Relaxed crystal structures

PbSe (Pm-3m), relaxed in PBE:
{"group": "Pm-3m", "cell": {"a": 3.784}, "sites": [["Pb", "1a", 0, 0, 0], ["Se", "1b", 0.5, 0.5, 0.5]]}

PbSe (I213), relaxed in PBE:
{"group": "I2_13", "cell": {"a": 7.648}, "sites": [["Pb", "8a", -0.0095, -0.0095, -0.0095], ["Se", "8a", 0.2648, 0.2648, 0.2648]]}

PbSe (P4/nmm), relaxed in PBE:
{"group": "P4/nmm", "origin": 2, "cell": {"a": 5.379, "c": 4.02}, "sites": [["Se", "2c", 0.25, 0.25, 0.368], ["Pb", "2a", 0.75, 0.25, 0]]}

PbSe (I4/mcm), relaxed in PBE:
{"group": "I4/mcm", "cell": {"a": 7.685, "c": 7.573}, "sites": [["Pb", "4a", 0, 0, 0.25], ["Pb", "4b", 0, 0.5, 0.25], ["Se", "8h", 0.2179, 0.7179, 0]]}
